Relaxed structures: P63/m Si3N4(10-10) on P42/mnm ZnF2(100)

2 cells of Si3N4(10-10) on 3 of ZnF2(100), with [0001] along [01-1]; the film is strained by +3.9% and −4.0% in the plane and −0.4% along its normal. The learned potential PET-MAD placed the film on the substrate, for up to three pairs of terminations. DFT then relaxed up to 6 Å on each side of the interface, with the rest of the substrate held and the rest of the film rigid, and the same atoms of each slab alone.

The interface (48 F, 48 N, 36 Si and 24 Zn atoms), relaxed in r2SCAN+rVV10:
156
Lattice="3.132 4.683 0 -6.264 4.683 0 0 0 51.2" pbc="T T F"
F -0.003 1.724 6.537
F -3.135 6.407 6.537
F -0.003 6.407 6.537
Zn -1.568 2.306 7.511
Zn -4.7 6.989 7.511
Zn -1.568 6.989 7.511
F -3.133 3.37 8.387
F -0.001 3.37 8.387
F -3.133 8.053 8.387
F -4.697 5.656 9.001
F -1.565 5.656 9.001
F 1.568 5.656 9.001
Zn 0.001 0.006 9.886
Zn -3.131 4.689 9.886
Zn 0.001 4.689 9.886
F -4.696 3.748 10.789
F -1.564 3.747 10.789
F 1.568 3.747 10.789
F 0 1.41 11.324
F -3.132 6.093 11.324
F 0 6.093 11.324
Zn -1.566 2.341 12.23
Zn 1.566 2.341 12.23
Zn -1.566 7.024 12.23
F -3.132 3.265 13.154
F 0 3.265 13.154
F -3.132 7.948 13.154
F -4.698 5.606 13.648
F -1.566 5.606 13.648
F 1.566 5.606 13.648
Zn 0 0 14.572
Zn -3.132 4.683 14.572
Zn 0 4.683 14.572
F -4.698 3.76 15.495
F -1.566 3.759 15.495
F 1.566 3.759 15.495
F 0 1.418 15.99
F -3.132 6.101 15.99
F 0 6.101 15.99
Zn -1.566 2.341 16.913
Zn 1.566 2.341 16.913
Zn -1.566 7.024 16.913
F -3.132 3.265 17.837
F 0 3.265 17.837
F -3.132 7.948 17.837
F -4.698 5.606 18.331
F -1.566 5.606 18.331
F 1.566 5.606 18.331
Zn 0 0 19.255
Zn -3.132 4.683 19.255
Zn 0 4.683 19.255
F -4.686 3.674 20.059
F 1.547 3.676 20.061
F -1.555 3.733 20.151
F 0.034 6.067 20.736
F 0.017 1.286 20.784
F -3.185 5.988 20.81
Zn -1.541 7.04 21.517
Zn 1.535 2.368 21.608
Zn -1.512 2.373 21.653
F -3.172 8.176 22.183
F -3.11 3.443 22.353
F 0.069 3.258 22.488
F -1.602 1.285 23.293
F -1.792 6.3 23.271
F -4.699 5.566 23.364
Zn -2.836 4.791 23.65
Zn 2.922 4.763 23.611
F 2 3.549 24.769
F -1.445 4.294 24.89
F -4.134 3.694 25.203
Zn 0.268 3.872 25.64
Si -4.156 3.671 26.817
N -0.376 2.619 27.1
N 1.151 4.928 27.106
N -5.476 4.626 27.287
N -1.079 6.709 27.3
N -2.694 4.342 27.374
Si -2.56 5.989 27.364
N -3.899 6.953 27.35
Si 0.787 1.619 27.76
Si 2.378 3.997 27.752
Si -1.392 3.395 28.182
Si 0.189 5.756 28.178
N -2.22 2.265 29.172
N -0.727 4.662 29.156
N 0.755 1.644 29.51
N 2.323 3.994 29.505
Si -0.046 0.489 30.49
Si 1.517 2.835 30.482
Si -2.404 2.364 30.884
Si -0.848 4.713 30.877
N -2.359 4.033 31.329
N -0.79 6.379 31.33
N -1.139 1.361 31.537
N 0.422 3.708 31.528
N -5.148 4.305 31.463
N -3.579 6.646 31.451
Si -3.66 4.997 31.967
Si -2.094 7.339 31.967
Si -0.968 1.271 33.254
Si 0.598 3.612 33.254
N -3.486 4.899 33.688
N -1.92 7.24 33.688
N 0.519 1.96 33.758
N 2.085 4.301 33.758
N -2.268 2.241 33.9
N -0.701 4.582 33.9
Si -2.213 3.908 34.353
Si -0.647 6.249 34.353
Si -4.584 5.767 34.726
Si -3.018 8.109 34.726
N -5.379 4.603 35.701
N -3.813 6.945 35.701
N -2.378 4.004 36.074
N -0.811 6.345 36.074
Si -3.175 2.842 37.048
Si -1.609 5.183 37.048
Si -5.546 4.702 37.422
Si -3.98 7.044 37.422
N 0.77 1.689 37.868
N 2.336 4.03 37.868
N -2.014 1.966 38.018
N -0.448 4.308 38.018
N -4.274 3.71 38.086
N -2.708 6.051 38.086
Si -0.528 2.656 38.521
Si 1.038 4.997 38.521
Si -4.1 3.612 39.808
Si -2.534 5.954 39.808
N -0.353 2.56 40.25
N 1.213 4.901 40.25
N -2.619 4.308 40.32
N -1.053 6.649 40.32
N -5.408 4.571 40.44
N -3.842 6.912 40.44
Si 0.915 1.549 40.891
Si 2.481 3.891 40.891
Si -1.449 3.444 41.279
Si 0.117 5.786 41.279
N -2.265 2.297 42.258
N -0.699 4.639 42.258
N 0.801 1.592 42.62
N 2.367 3.933 42.62
Si -0.162 0.537 43.599
Si 1.404 2.878 43.599
Si -2.254 2.279 44.013
Si -0.688 4.62 44.013
N -2.285 4.001 44.451
N -5.113 4.259 44.501
Si -3.614 4.946 44.501
N -0.719 6.343 44.451
N -3.547 6.6 44.501
Si -2.048 7.287 44.501
N -1.106 1.327 44.673
N 0.461 3.668 44.673

The strained slab of P63/m Si3N4(10-10) alone (48 N and 36 Si atoms), relaxed in r2SCAN+rVV10:
84
Lattice="3.132 4.683 0 -6.264 4.683 0 0 0 30.72" pbc="T T F"
N -0.353 2.591 6.57
N 1.213 4.933 6.57
N -2.607 4.334 6.705
N -1.041 6.676 6.705
Si -4.109 3.648 6.769
N -5.442 4.591 6.816
Si -2.543 5.989 6.769
N -3.876 6.933 6.816
Si 0.777 1.64 7.231
Si 2.343 3.981 7.231
Si -1.298 3.372 7.627
Si 0.268 5.714 7.627
N -2.295 2.342 8.613
N -0.729 4.683 8.613
N 0.783 1.619 8.992
N 2.349 3.961 8.992
Si -0.04 0.477 9.965
Si 1.527 2.819 9.965
Si -2.405 2.374 10.342
Si -0.839 4.715 10.342
N -2.351 4.038 10.799
N -0.784 6.38 10.799
N -5.14 4.299 10.938
N -3.574 6.641 10.938
N -1.14 1.361 10.998
N 0.426 3.702 10.998
Si -3.654 4.993 11.44
Si -2.088 7.334 11.44
Si -0.963 1.266 12.728
Si 0.603 3.608 12.728
N 0.525 1.955 13.231
N 2.091 4.297 13.231
N -3.48 4.894 13.162
N -1.914 7.236 13.162
N -2.262 2.237 13.373
N -0.696 4.578 13.373
Si -2.207 3.904 13.826
Si -0.641 6.245 13.826
Si -4.578 5.763 14.199
Si -3.012 8.104 14.199
N -5.373 4.599 15.174
N -3.807 6.941 15.174
N -2.372 4 15.547
N -0.806 6.341 15.547
Si -3.169 2.838 16.522
Si -1.603 5.179 16.522
Si -5.54 4.698 16.895
Si -3.974 7.039 16.895
N 0.776 1.685 17.341
N 2.342 4.026 17.341
N -2.008 1.962 17.491
N -0.442 4.303 17.491
N -4.269 3.706 17.559
N -2.702 6.047 17.559
Si -0.522 2.651 17.994
Si 1.044 4.993 17.994
Si -4.095 3.608 19.281
Si -2.529 5.949 19.281
N -0.348 2.556 19.723
N 1.218 4.897 19.723
N -2.613 4.304 19.793
N -1.047 6.645 19.793
N -5.402 4.566 19.913
N -3.836 6.908 19.913
Si 0.92 1.545 20.364
Si 2.486 3.887 20.364
Si -1.444 3.44 20.753
Si 0.122 5.782 20.753
N -2.26 2.293 21.731
N -0.694 4.634 21.731
N 0.806 1.587 22.093
N 2.372 3.929 22.093
Si -0.157 0.533 23.073
Si 1.409 2.874 23.073
Si -2.249 2.275 23.486
Si -0.683 4.616 23.486
N -2.279 3.997 23.924
N -0.713 6.339 23.924
N -5.107 4.255 23.974
Si -3.608 4.942 23.974
N -3.541 6.596 23.974
Si -2.042 7.283 23.974
N -1.1 1.323 24.146
N 0.466 3.664 24.146
